Relaxed structures from a DFT study of the etch step (*O)3Si(SH) + H2O(g) → (*O)3Si(OH) + H2S(g) (H2O replacing SH) on α-cristobalite SiO2(101) with 4.9 single silanols per nm²

They can include metastable forms, forms that only their symmetry keeps from distorting, and reference structures, such as a clean host or a free molecule. Many lattices were held, and may come from another functional. Learned potentials proposed many of the starting structures, and made any amorphous part.

A slab (16 H, 63 O, 1 S and 32 Si atoms), relaxed in r2SCAN+rVV10 with the first 40 atoms held:
112
Lattice="12.8567 0 0 -2.0524 12.6918 0 0 0 22.5" pbc="T T F"
H 7.08 2.814 6
H 3.353 5.987 6
H -0.375 9.16 6
H 8.755 12.333 6
H 1.73 0.184 6.474
H 10.859 3.357 6.474
H 7.132 6.53 6.474
H 3.405 9.703 6.474
O 5.86 1.102 7.332
O 2.133 4.275 7.332
O 11.262 7.448 7.332
O 7.535 10.621 7.332
Si 6.589 2.542 7.355
Si 2.862 5.715 7.355
Si -0.866 8.888 7.355
Si 8.264 12.061 7.355
Si 2.254 0.295 7.843
O 9.267 0.518 7.774
Si 11.383 3.467 7.843
O 5.539 3.691 7.774
Si 7.656 6.64 7.843
O 1.812 6.864 7.774
Si 3.929 9.813 7.843
O 10.941 10.037 7.774
O 0 2.816 7.898
O 9.129 5.989 7.898
O 5.402 9.162 7.898
O 1.675 12.335 7.898
Si 5.232 0.017 8.345
O 2.383 1.84 8.29
Si 1.505 3.19 8.345
O 11.512 5.013 8.29
Si 10.634 6.363 8.345
O 7.785 8.186 8.29
Si 6.907 9.536 8.345
O 4.058 11.358 8.29
O 7.806 2.577 8.414
O 4.078 5.75 8.414
O 0.351 8.923 8.414
O 9.481 12.096 8.414
Si 9.107 1.721 8.851
O 10.409 2.676 8.865
Si 5.377 4.891 8.853
O 6.679 5.848 8.866
Si 1.651 8.066 8.856
O 2.955 9.021 8.866
Si 10.779 11.238 8.854
O -0.772 12.191 8.867
O 5.259 0.654 9.824
O 1.532 3.833 9.822
O 10.666 7.007 9.821
O 6.9 10.176 9.829
O 5.184 4.301 10.346
O 8.923 1.149 10.351
O 1.46 7.506 10.362
O 10.566 10.672 10.353
O 0.087 2.152 11.229
O 9.177 5.352 11.214
O 1.771 11.663 11.242
Si 4.588 0.4 11.264
Si 0.86 3.577 11.261
Si 9.981 6.76 11.255
O 5.464 8.514 11.27
Si 6.255 9.929 11.284
O 3.553 1.596 11.589
O -0.167 4.778 11.592
O 8.971 7.974 11.581
O 5.239 11.135 11.659
Si 9.402 1.38 11.881
Si 5.655 4.504 11.883
Si 1.921 7.698 11.906
Si 11.053 10.867 11.886
O 10.867 0.76 12.14
O 7.133 3.907 12.131
O 3.394 7.088 12.15
O -0.328 10.253 12.089
O 9.527 2.948 12.248
O 5.767 6.072 12.25
O 2.035 9.259 12.315
O -1.679 12.429 12.28
O 5.753 0.448 12.388
Si 12.416 1.127 12.379
O 2.021 3.6 12.389
Si 8.675 4.314 12.361
O 11.133 6.762 12.39
Si 4.944 7.452 12.387
O 7.43 9.953 12.392
Si 1.207 10.644 12.38
Si 3.332 2.717 12.742
Si -0.402 5.896 12.744
Si 8.742 9.079 12.747
O 8.337 0.617 12.831
O 4.609 3.708 12.829
O 0.866 6.896 12.835
O 10.016 10.073 12.842
Si 5.03 12.292 12.776
O -0.21 1.833 13.831
O 8.9 5.015 13.817
O 1.365 11.37 13.831
O 5.176 8.096 13.866
O 8.388 8.331 14.149
H 0.695 1.787 14.176
O 2.982 1.981 14.152
H 9.802 4.96 14.166
O -0.756 5.164 14.155
H 6.091 8.099 14.187
H 2.246 11.3 14.242
H 3.28 1.068 14.258
H -0.404 4.276 14.297
H 8.737 7.441 14.28
H 4.85 10.168 14.281
S 4.67 11.443 14.692

A slab (16 H, 63 O, 1 S and 32 Si atoms), relaxed in r2SCAN+rVV10 with the first 40 atoms held:
112
Lattice="12.8567 0 0 -2.0524 12.6918 0 0 0 22.5" pbc="T T F"
H 7.08 2.814 6
H 3.353 5.987 6
H -0.375 9.16 6
H 8.755 12.333 6
H 1.73 0.184 6.474
H 10.859 3.357 6.474
H 7.132 6.53 6.474
H 3.405 9.703 6.474
O 5.86 1.102 7.332
O 2.133 4.275 7.332
O 11.262 7.448 7.332
O 7.535 10.621 7.332
Si 6.589 2.542 7.355
Si 2.862 5.715 7.355
Si -0.866 8.888 7.355
Si 8.264 12.061 7.355
Si 2.254 0.295 7.843
O 9.267 0.518 7.774
Si 11.383 3.467 7.843
O 5.539 3.691 7.774
Si 7.656 6.64 7.843
O 1.812 6.864 7.774
Si 3.929 9.813 7.843
O 10.941 10.037 7.774
O 0 2.816 7.898
O 9.129 5.989 7.898
O 5.402 9.162 7.898
O 1.675 12.335 7.898
Si 5.232 0.017 8.345
O 2.383 1.84 8.29
Si 1.505 3.19 8.345
O 11.512 5.013 8.29
Si 10.634 6.363 8.345
O 7.785 8.186 8.29
Si 6.907 9.536 8.345
O 4.058 11.358 8.29
O 7.806 2.577 8.414
O 4.078 5.75 8.414
O 0.351 8.923 8.414
O 9.481 12.096 8.414
Si 9.107 1.722 8.849
O 10.409 2.676 8.865
Si 5.377 4.891 8.855
O 6.68 5.848 8.866
Si 1.649 8.065 8.856
O 2.954 9.019 8.866
Si 10.779 11.238 8.854
O -0.772 12.191 8.866
O 5.268 0.653 9.824
O 1.537 3.832 9.823
O 10.668 7.009 9.82
O 6.894 10.171 9.833
O 5.186 4.3 10.347
O 8.926 1.151 10.351
O 1.444 7.504 10.358
O 10.568 10.675 10.354
O 0.096 2.147 11.224
O 9.18 5.355 11.21
O 1.785 11.65 11.232
Si 4.596 0.389 11.26
Si 0.869 3.571 11.262
Si 9.986 6.761 11.254
O 5.483 8.501 11.292
Si 6.265 9.918 11.297
O 3.556 1.58 11.585
O -0.159 4.769 11.597
O 8.978 7.974 11.586
O 5.246 11.122 11.68
Si 9.414 1.389 11.877
Si 5.659 4.5 11.886
Si 1.923 7.685 11.897
Si 11.062 10.867 11.885
O 10.875 0.761 12.137
O 7.14 3.903 12.128
O 3.393 7.062 12.108
O -0.318 10.253 12.08
O 9.54 2.955 12.246
O 5.765 6.064 12.263
O 2.042 9.245 12.311
O -1.668 12.429 12.285
O 5.759 0.437 12.389
Si 12.425 1.126 12.376
O 2.03 3.585 12.391
Si 8.679 4.317 12.357
O 11.14 6.756 12.387
Si 4.932 7.441 12.4
O 7.448 9.955 12.395
Si 1.22 10.632 12.37
Si 3.342 2.701 12.74
Si -0.398 5.89 12.746
O 8.346 0.632 12.829
O 4.619 3.689 12.829
O 0.871 6.888 12.837
Si 8.757 9.078 12.756
O 10.03 10.074 12.845
Si 5.046 12.3 12.773
O -0.206 1.837 13.828
O 8.902 5.017 13.815
O 1.387 11.363 13.819
O 5.08 8.071 13.884
O 3.005 1.951 14.148
H 3.258 1.02 14.213
H 0.698 1.792 14.175
H 9.808 4.978 14.156
O -0.754 5.157 14.156
H 5.973 8.212 14.227
O 8.427 8.336 14.163
H 2.25 11.24 14.248
H -0.416 4.262 14.286
H 8.707 7.418 14.26
S 4.752 11.385 14.669
H 4.706 12.576 15.293

A slab (16 H, 63 O, 1 S and 32 Si atoms), relaxed in r2SCAN+rVV10 with the first 40 atoms held:
112
Lattice="12.8567 0 0 -2.0524 12.6918 0 0 0 25" pbc="T T F"
H 7.08 2.814 6
H 3.353 5.987 6
H -0.375 9.16 6
H 8.755 12.333 6
H 1.73 0.184 6.474
H 10.859 3.357 6.474
H 7.132 6.53 6.474
H 3.405 9.703 6.474
O 5.86 1.102 7.332
O 2.133 4.275 7.332
O 11.262 7.448 7.332
O 7.535 10.621 7.332
Si 6.589 2.542 7.355
Si 2.862 5.715 7.355
Si -0.866 8.888 7.355
Si 8.264 12.061 7.355
Si 2.254 0.295 7.843
O 9.267 0.518 7.774
Si 11.383 3.467 7.843
O 5.539 3.691 7.774
Si 7.656 6.64 7.843
O 1.812 6.864 7.774
Si 3.929 9.813 7.843
O 10.941 10.037 7.774
O 0 2.816 7.898
O 9.129 5.989 7.898
O 5.402 9.162 7.898
O 1.675 12.335 7.898
Si 5.232 0.017 8.345
O 2.383 1.84 8.29
Si 1.505 3.19 8.345
O 11.512 5.013 8.29
Si 10.634 6.363 8.345
O 7.785 8.186 8.29
Si 6.907 9.536 8.345
O 4.058 11.358 8.29
O 7.806 2.577 8.414
O 4.078 5.75 8.414
O 0.351 8.923 8.414
O 9.481 12.096 8.414
Si 9.107 1.721 8.851
O 10.409 2.677 8.866
Si 5.378 4.89 8.853
O 6.68 5.848 8.866
Si 1.651 8.066 8.856
O 2.954 9.02 8.865
Si 10.779 11.238 8.854
O -0.773 12.191 8.867
O 5.258 0.655 9.824
O 1.53 3.833 9.823
O 10.663 7.006 9.822
O 6.899 10.177 9.829
O 5.184 4.3 10.346
O 8.922 1.15 10.351
O 1.459 7.506 10.361
O 10.566 10.671 10.352
O 0.082 2.153 11.229
O 9.176 5.35 11.215
O 1.767 11.663 11.238
Si 4.585 0.399 11.263
Si 0.857 3.577 11.262
Si 9.977 6.758 11.255
O 5.464 8.512 11.267
Si 6.253 9.928 11.283
O 3.552 1.597 11.589
O -0.169 4.779 11.594
O 8.966 7.972 11.581
O 5.235 11.131 11.659
Si 9.4 1.379 11.882
Si 5.654 4.503 11.884
Si 1.92 7.7 11.905
Si 11.052 10.866 11.886
O 10.864 0.759 12.14
O 7.132 3.905 12.131
O 3.392 7.087 12.148
O -0.329 10.253 12.091
O 9.525 2.946 12.252
O 5.765 6.071 12.251
O 2.036 9.26 12.314
O -1.681 12.429 12.28
O 5.749 0.443 12.389
Si 12.414 1.127 12.379
O 2.018 3.599 12.389
Si 8.673 4.312 12.363
O 11.13 6.763 12.391
Si 4.942 7.451 12.385
O 7.427 9.953 12.392
Si 1.206 10.645 12.379
Si 3.33 2.718 12.742
Si -0.404 5.899 12.745
Si 8.74 9.078 12.746
O 8.334 0.615 12.829
O 4.607 3.708 12.83
O 0.864 6.899 12.835
O 10.014 10.071 12.84
Si 5.026 12.289 12.776
O -0.212 1.831 13.832
O 8.897 5.012 13.819
O 1.366 11.37 13.83
O 5.173 8.097 13.864
O 8.384 8.334 14.15
H 0.693 1.785 14.175
O 2.98 1.981 14.152
H 9.798 4.957 14.17
O -0.756 5.17 14.158
H 6.087 8.098 14.186
H 2.244 11.296 14.243
H 3.279 1.068 14.258
H -0.396 4.286 14.305
H 8.743 7.449 14.289
H 4.849 10.165 14.28
S 4.673 11.44 14.694

A slab (18 H, 64 O, 1 S and 32 Si atoms), relaxed in r2SCAN+rVV10 with the first 40 atoms held:
115
Lattice="12.8567 0 0 -2.0524 12.6918 0 0 0 25" pbc="T T F"
H 7.08 2.814 6
H 3.353 5.987 6
H -0.375 9.16 6
H 8.755 12.333 6
H 1.73 0.184 6.474
H 10.859 3.357 6.474
H 7.132 6.53 6.474
H 3.405 9.703 6.474
O 5.86 1.102 7.332
O 2.133 4.275 7.332
O 11.262 7.448 7.332
O 7.535 10.621 7.332
Si 6.589 2.542 7.355
Si 2.862 5.715 7.355
Si -0.866 8.888 7.355
Si 8.264 12.061 7.355
Si 2.254 0.295 7.843
O 9.267 0.518 7.774
Si 11.383 3.467 7.843
O 5.539 3.691 7.774
Si 7.656 6.64 7.843
O 1.812 6.864 7.774
Si 3.929 9.813 7.843
O 10.941 10.037 7.774
O 0 2.816 7.898
O 9.129 5.989 7.898
O 5.402 9.162 7.898
O 1.675 12.335 7.898
Si 5.232 0.017 8.345
O 2.383 1.84 8.29
Si 1.505 3.19 8.345
O 11.512 5.013 8.29
Si 10.634 6.363 8.345
O 7.785 8.186 8.29
Si 6.907 9.536 8.345
O 4.058 11.358 8.29
O 7.806 2.577 8.414
O 4.078 5.75 8.414
O 0.351 8.923 8.414
O 9.481 12.096 8.414
Si 5.382 4.895 8.847
Si 9.103 1.717 8.854
O 10.409 2.671 8.866
O 6.682 5.852 8.866
Si 1.651 8.067 8.854
O 2.954 9.02 8.867
Si 10.774 11.238 8.851
O -0.774 12.187 8.868
O 5.262 0.62 9.835
O 1.557 3.79 9.849
O 10.677 6.999 9.824
O 6.898 10.221 9.81
O 8.886 1.139 10.343
O 5.208 4.332 10.35
O 10.518 10.666 10.341
O 1.466 7.498 10.359
O 0.165 2.06 11.25
O 9.311 5.232 11.206
O 5.454 8.555 11.184
O 1.648 11.659 11.215
Si 4.584 0.329 11.264
Si 0.927 3.489 11.303
Si 10.032 6.681 11.262
Si 6.243 9.988 11.265
O 3.634 1.598 11.599
O 8.967 7.839 11.62
O -0.103 4.684 11.662
O 5.264 11.159 11.739
Si 9.418 1.269 11.866
Si 5.717 4.55 11.87
Si 1.939 7.691 11.897
Si 11.039 10.775 11.867
O 10.909 0.662 11.993
O -0.357 10.109 11.986
O 7.186 3.938 12.11
O 3.428 7.103 12.129
O 5.821 6.125 12.244
O 9.531 2.828 12.3
Si 4.974 7.495 12.305
O 2.033 9.248 12.323
Si 1.144 10.599 12.341
O -1.652 12.322 12.336
O 5.692 0.228 12.414
Si 12.431 1.023 12.352
Si 8.747 4.235 12.364
O 11.202 6.714 12.378
O 7.443 9.887 12.351
O 2.066 3.477 12.459
Si 8.726 8.994 12.729
O 8.455 0.439 12.844
Si 3.457 2.704 12.768
O 4.671 3.77 12.822
Si -0.343 5.849 12.762
O 0.927 6.847 12.837
O 10.016 9.966 12.829
Si 5.019 12.273 12.997
O 12.547 1.726 13.823
O 8.972 4.961 13.81
O 5.243 8.223 13.772
O 1.282 11.235 13.827
H 4.991 9.843 13.927
H 1.105 12.174 13.957
H 6.159 8.123 14.093
O 8.319 8.282 14.145
O 4.952 10.836 14.112
O 3.316 1.954 14.21
H 9.878 4.926 14.153
O -0.709 5.166 14.198
H 8.678 7.4 14.302
H 0.45 1.478 14.36
H -0.33 4.296 14.37
H 4.148 1.834 14.694
S 6.492 0.654 15.007
H 4.628 11.118 14.995
H 7.705 0.879 15.531

A slab (18 H, 64 O, 1 S and 32 Si atoms), relaxed in r2SCAN+rVV10 with the first 40 atoms held:
115
Lattice="12.8567 0 0 -2.0524 12.6918 0 0 0 25" pbc="T T F"
H 7.08 2.814 6
H 3.353 5.987 6
H -0.375 9.16 6
H 8.755 12.333 6
H 1.73 0.184 6.474
H 10.859 3.357 6.474
H 7.132 6.53 6.474
H 3.405 9.703 6.474
O 5.86 1.102 7.332
O 2.133 4.275 7.332
O 11.262 7.448 7.332
O 7.535 10.621 7.332
Si 6.589 2.542 7.355
Si 2.862 5.715 7.355
Si -0.866 8.888 7.355
Si 8.264 12.061 7.355
Si 2.254 0.295 7.843
O 9.267 0.518 7.774
Si 11.383 3.467 7.843
O 5.539 3.691 7.774
Si 7.656 6.64 7.843
O 1.812 6.864 7.774
Si 3.929 9.813 7.843
O 10.941 10.037 7.774
O 0 2.816 7.898
O 9.129 5.989 7.898
O 5.402 9.162 7.898
O 1.675 12.335 7.898
Si 5.232 0.017 8.345
O 2.383 1.84 8.29
Si 1.505 3.19 8.345
O 11.512 5.013 8.29
Si 10.634 6.363 8.345
O 7.785 8.186 8.29
Si 6.907 9.536 8.345
O 4.058 11.358 8.29
O 7.806 2.577 8.414
O 4.078 5.75 8.414
O 0.351 8.923 8.414
O 9.481 12.096 8.414
Si 9.108 1.72 8.853
O 10.408 2.677 8.866
Si 5.379 4.894 8.854
O 6.682 5.849 8.865
Si 1.65 8.064 8.854
O 2.953 9.022 8.866
Si 10.777 11.237 8.852
O -0.773 12.189 8.867
O 5.236 0.634 9.843
O 1.523 3.835 9.82
O 10.661 7.011 9.82
O 6.937 10.183 9.82
O 1.46 7.482 10.349
O 10.545 10.656 10.341
O 8.928 1.15 10.354
O 5.194 4.33 10.358
O 0.087 2.151 11.237
O 9.203 5.338 11.218
O 5.449 8.521 11.205
Si 6.25 9.929 11.249
Si 4.577 0.415 11.3
Si 0.852 3.58 11.26
Si 9.982 6.759 11.255
O 1.717 11.702 11.304
O -0.179 4.779 11.591
O 8.954 7.959 11.585
O 5.236 11.143 11.577
O 3.595 1.646 11.653
Si 9.403 1.366 11.89
Si 5.669 4.555 11.893
Si 1.922 7.697 11.888
Si 11.035 10.846 11.873
O 7.139 3.942 12.147
O 3.399 7.098 12.142
O -0.36 10.194 12.063
O 10.872 0.757 12.152
O 9.511 2.931 12.271
O 5.788 6.124 12.265
O 2.029 9.264 12.26
O -1.676 12.408 12.253
O 5.741 0.397 12.433
Si 12.429 1.11 12.38
O 2.015 3.62 12.381
Si 8.688 4.315 12.373
O 11.137 6.777 12.389
Si 4.942 7.495 12.362
O 7.396 9.937 12.389
Si 1.16 10.621 12.385
Si -0.401 5.905 12.739
Si 8.718 9.072 12.741
Si 5.04 12.25 12.742
O 8.337 0.584 12.825
Si 3.344 2.789 12.782
O 4.619 3.784 12.85
O 0.874 6.897 12.828
O 9.983 10.074 12.834
O -0.176 1.789 13.839
O 8.926 5.02 13.826
O 5.174 8.219 13.809
O 1.235 11.235 13.885
H 0.733 1.74 14.174
O 2.964 2.151 14.22
H 9.836 4.978 14.159
O -0.759 5.185 14.156
H 6.08 8.17 14.151
O 8.363 8.334 14.15
H 4.951 10.55 14.206
O 4.815 11.507 14.176
H 2.053 11.669 14.153
H -0.358 4.326 14.333
H 8.712 7.444 14.284
H 3.62 1.665 14.753
H 3.729 12.528 15.676
S 4.874 0.567 16.356
H 1.998 12.209 16.503

A slab (18 H, 64 O, 1 S and 32 Si atoms), relaxed in r2SCAN+rVV10 with the first 40 atoms held:
115
Lattice="12.8567 0 0 -2.0524 12.6918 0 0 0 25" pbc="T T F"
H 7.08 2.814 6
H 3.353 5.987 6
H -0.375 9.16 6
H 8.755 12.333 6
H 1.73 0.184 6.474
H 10.859 3.357 6.474
H 7.132 6.53 6.474
H 3.405 9.703 6.474
O 5.86 1.102 7.332
O 2.133 4.275 7.332
O 11.262 7.448 7.332
O 7.535 10.621 7.332
Si 6.589 2.542 7.355
Si 2.862 5.715 7.355
Si -0.866 8.888 7.355
Si 8.264 12.061 7.355
Si 2.254 0.295 7.843
O 9.267 0.518 7.774
Si 11.383 3.467 7.843
O 5.539 3.691 7.774
Si 7.656 6.64 7.843
O 1.812 6.864 7.774
Si 3.929 9.813 7.843
O 10.941 10.037 7.774
O 0 2.816 7.898
O 9.129 5.989 7.898
O 5.402 9.162 7.898
O 1.675 12.335 7.898
Si 5.232 0.017 8.345
O 2.383 1.84 8.29
Si 1.505 3.19 8.345
O 11.512 5.013 8.29
Si 10.634 6.363 8.345
O 7.785 8.186 8.29
Si 6.907 9.536 8.345
O 4.058 11.358 8.29
O 7.806 2.577 8.414
O 4.078 5.75 8.414
O 0.351 8.923 8.414
O 9.481 12.096 8.414
Si 9.105 1.72 8.847
O 10.409 2.674 8.868
Si 5.374 4.89 8.852
O 6.68 5.843 8.867
Si 1.655 8.068 8.851
O 2.955 9.025 8.863
Si 10.779 11.237 8.852
O -0.775 12.193 8.867
O 5.28 0.666 9.818
O 1.494 3.824 9.832
O 10.681 6.973 9.837
O 6.918 10.179 9.828
O 8.909 1.133 10.341
O 5.144 4.302 10.339
O 10.572 10.659 10.347
O 1.49 7.507 10.353
O 1.772 11.67 11.193
Si 4.605 0.393 11.25
O 0.092 2.172 11.31
Si 0.873 3.598 11.303
O 9.199 5.331 11.261
Si 10.027 6.725 11.289
O 5.554 8.459 11.257
Si 6.299 9.896 11.287
O 3.575 1.586 11.589
O 9.017 7.949 11.6
O -0.133 4.796 11.692
O 5.252 11.071 11.677
Si 9.398 1.335 11.868
Si 5.671 4.462 11.862
Si 1.984 7.728 11.881
Si 11.087 10.844 11.871
O 7.147 3.827 12.003
O 10.864 0.698 12.098
O 3.449 7.094 12.121
O -0.291 10.233 12.055
O 9.539 2.894 12.264
O 5.808 6.02 12.266
O 2.118 9.294 12.267
Si 1.24 10.646 12.34
O -1.651 12.411 12.258
O 5.766 0.4 12.38
Si 12.403 1.079 12.372
O 2.071 3.6 12.388
Si 8.665 4.255 12.351
O 11.166 6.731 12.433
Si 5.004 7.415 12.378
O 7.48 9.94 12.389
Si 3.36 2.699 12.749
O 8.348 0.564 12.826
O 4.655 3.666 12.842
Si -0.32 5.95 12.833
O 0.919 6.985 12.825
Si 8.789 9.062 12.752
O 10.064 10.056 12.846
Si 5.036 12.241 12.776
O 8.824 4.908 13.829
O 1.385 11.38 13.79
O 12.53 1.693 13.89
O 5.235 8.071 13.853
O 2.999 1.949 14.15
H 3.244 1.016 14.216
H 0.576 1.88 14.192
H 6.151 8.07 14.174
O 8.431 8.331 14.164
H 2.256 11.293 14.216
O -0.376 5.371 14.328
H 8.833 7.468 14.325
H 4.865 10.129 14.294
H 9.367 4.371 14.436
H 11.805 4.73 14.613
H 11.281 2.687 14.728
S 4.675 11.405 14.699
O 10.755 3.389 15.17
H 10.821 3.214 16.113

A slab (18 H, 64 O, 1 S and 32 Si atoms), relaxed in r2SCAN+rVV10 with the first 40 atoms held:
115
Lattice="12.8567 0 0 -2.0524 12.6918 0 0 0 25" pbc="T T F"
H 7.08 2.814 6
H 3.353 5.987 6
H -0.375 9.16 6
H 8.755 12.333 6
H 1.73 0.184 6.474
H 10.859 3.357 6.474
H 7.132 6.53 6.474
H 3.405 9.703 6.474
O 5.86 1.102 7.332
O 2.133 4.275 7.332
O 11.262 7.448 7.332
O 7.535 10.621 7.332
Si 6.589 2.542 7.355
Si 2.862 5.715 7.355
Si -0.866 8.888 7.355
Si 8.264 12.061 7.355
Si 2.254 0.295 7.843
O 9.267 0.518 7.774
Si 11.383 3.467 7.843
O 5.539 3.691 7.774
Si 7.656 6.64 7.843
O 1.812 6.864 7.774
Si 3.929 9.813 7.843
O 10.941 10.037 7.774
O 0 2.816 7.898
O 9.129 5.989 7.898
O 5.402 9.162 7.898
O 1.675 12.335 7.898
Si 5.232 0.017 8.345
O 2.383 1.84 8.29
Si 1.505 3.19 8.345
O 11.512 5.013 8.29
Si 10.634 6.363 8.345
O 7.785 8.186 8.29
Si 6.907 9.536 8.345
O 4.058 11.358 8.29
O 7.806 2.577 8.414
O 4.078 5.75 8.414
O 0.351 8.923 8.414
O 9.481 12.096 8.414
Si 9.104 1.72 8.849
Si 1.655 8.07 8.846
O 10.41 2.672 8.867
Si 5.374 4.889 8.852
O 6.68 5.843 8.867
O 2.955 9.026 8.864
Si 10.778 11.237 8.855
O -0.774 12.192 8.866
O 5.278 0.667 9.817
O 1.501 3.809 9.839
O 10.689 6.97 9.84
O 6.922 10.183 9.825
O 8.895 1.142 10.342
O 5.135 4.304 10.337
O 1.495 7.506 10.35
O 10.574 10.658 10.351
O 9.216 5.303 11.243
O 5.561 8.461 11.249
O 1.76 11.682 11.194
Si 4.606 0.399 11.252
O 0.109 2.156 11.337
Si 0.889 3.575 11.313
Si 10.021 6.703 11.283
Si 6.307 9.898 11.286
O 3.584 1.597 11.596
O 9.014 7.923 11.602
O -0.113 4.787 11.688
O 5.257 11.067 11.68
Si 9.396 1.336 11.868
Si 5.682 4.463 11.854
Si 2.009 7.744 11.866
Si 11.081 10.836 11.88
O 7.151 3.818 11.974
O 10.861 0.689 12.061
O 3.464 7.101 12.122
O -0.291 10.228 12.059
O 9.534 2.889 12.285
O 5.824 6.023 12.252
O 2.126 9.306 12.255
Si 1.237 10.654 12.339
O -1.664 12.398 12.283
O 5.768 0.395 12.379
Si 12.388 1.07 12.399
O 2.082 3.607 12.405
Si 8.661 4.254 12.359
O 11.168 6.708 12.432
Si 5.024 7.416 12.373
O 7.49 9.929 12.386
O 8.351 0.557 12.828
Si 3.379 2.706 12.761
O 4.665 3.683 12.844
Si -0.299 5.966 12.781
O 0.943 6.994 12.819
Si 8.788 9.037 12.756
O 10.069 10.024 12.848
Si 5.039 12.239 12.779
O 8.782 4.942 13.814
O 5.251 8.066 13.85
O 1.388 11.372 13.795
O 12.457 1.675 13.911
H 3.278 1.035 14.245
O 3.042 1.969 14.17
H 6.165 8.066 14.176
O 8.423 8.294 14.158
H 2.267 11.297 14.209
H 0.48 1.809 14.286
O -0.403 5.359 14.298
H 8.751 7.393 14.279
H 4.872 10.13 14.296
H 9.346 4.43 14.462
S 4.667 11.403 14.699
H 0.363 5.529 14.853
H 10.796 2.787 14.952
H 11.267 4.228 15.057
O 10.53 3.644 15.313

A slab (18 H, 64 O, 1 S and 32 Si atoms), relaxed in r2SCAN+rVV10 with the first 40 atoms held:
115
Lattice="12.8567 0 0 -2.0524 12.6918 0 0 0 25" pbc="T T F"
H 7.08 2.814 6
H 3.353 5.987 6
H -0.375 9.16 6
H 8.755 12.333 6
H 1.73 0.184 6.474
H 10.859 3.357 6.474
H 7.132 6.53 6.474
H 3.405 9.703 6.474
O 5.86 1.102 7.332
O 2.133 4.275 7.332
O 11.262 7.448 7.332
O 7.535 10.621 7.332
Si 6.589 2.542 7.355
Si 2.862 5.715 7.355
Si -0.866 8.888 7.355
Si 8.264 12.061 7.355
Si 2.254 0.295 7.843
O 9.267 0.518 7.774
Si 11.383 3.467 7.843
O 5.539 3.691 7.774
Si 7.656 6.64 7.843
O 1.812 6.864 7.774
Si 3.929 9.813 7.843
O 10.941 10.037 7.774
O 0 2.816 7.898
O 9.129 5.989 7.898
O 5.402 9.162 7.898
O 1.675 12.335 7.898
Si 5.232 0.017 8.345
O 2.383 1.84 8.29
Si 1.505 3.19 8.345
O 11.512 5.013 8.29
Si 10.634 6.363 8.345
O 7.785 8.186 8.29
Si 6.907 9.536 8.345
O 4.058 11.358 8.29
O 7.806 2.577 8.414
O 4.078 5.75 8.414
O 0.351 8.923 8.414
O 9.481 12.096 8.414
Si 9.108 1.723 8.85
Si 5.374 4.891 8.846
Si 1.655 8.068 8.846
O 10.409 2.679 8.868
O 6.682 5.842 8.867
O 2.954 9.025 8.864
Si 10.778 11.234 8.851
O -0.776 12.191 8.867
O 5.24 0.665 9.822
O 1.504 3.812 9.837
O 10.689 6.978 9.838
O 6.928 10.196 9.819
O 5.138 4.303 10.329
O 1.502 7.475 10.339
O 10.563 10.615 10.327
O 8.936 1.166 10.36
O 5.57 8.481 11.242
Si 4.612 0.429 11.29
Si 0.913 3.574 11.318
O 9.255 5.302 11.253
Si 10.043 6.718 11.288
Si 6.317 9.917 11.282
O 1.782 11.705 11.287
O 0.131 2.158 11.355
O 9.017 7.914 11.624
O 3.605 1.633 11.661
O -0.109 4.779 11.688
O 5.274 11.086 11.678
Si 5.702 4.484 11.833
Si 2.038 7.719 11.847
Si -1.741 10.798 11.84
Si 9.442 1.321 11.887
O 7.169 3.814 11.937
O -0.268 10.16 11.985
O 10.916 0.723 12.117
O 3.495 7.069 12.091
O 5.886 6.045 12.206
O 2.165 9.283 12.202
O -1.608 12.364 12.19
O 9.542 2.888 12.346
Si 8.661 4.259 12.336
O 5.826 0.45 12.362
Si 12.481 1.038 12.422
O 2.107 3.637 12.401
O 11.195 6.723 12.428
Si 5.047 7.417 12.353
O 7.509 9.947 12.372
Si 1.241 10.607 12.356
O 8.399 0.544 12.841
Si 3.414 2.767 12.812
Si -0.277 5.968 12.773
O 0.981 6.971 12.817
Si 8.802 9.057 12.755
O 10.098 10.02 12.833
Si 5.058 12.255 12.782
O 4.705 3.742 12.855
O 8.764 4.986 13.791
O 5.257 8.05 13.839
O -0.063 1.507 13.934
O 1.275 11.189 13.861
H 10.438 3.007 13.992
H 6.17 8.076 14.164
O 8.424 8.346 14.171
O 3.235 2.141 14.288
O -0.436 5.364 14.29
H 8.803 7.473 14.334
H 4.852 10.15 14.288
H 2.143 11.336 14.268
H 12.135 2.046 14.425
H 2.409 1.674 14.46
H 9.093 4.465 14.537
H 11.368 3.989 14.722
S 4.655 11.423 14.692
H 0.372 5.354 14.813
O 10.837 3.178 14.861
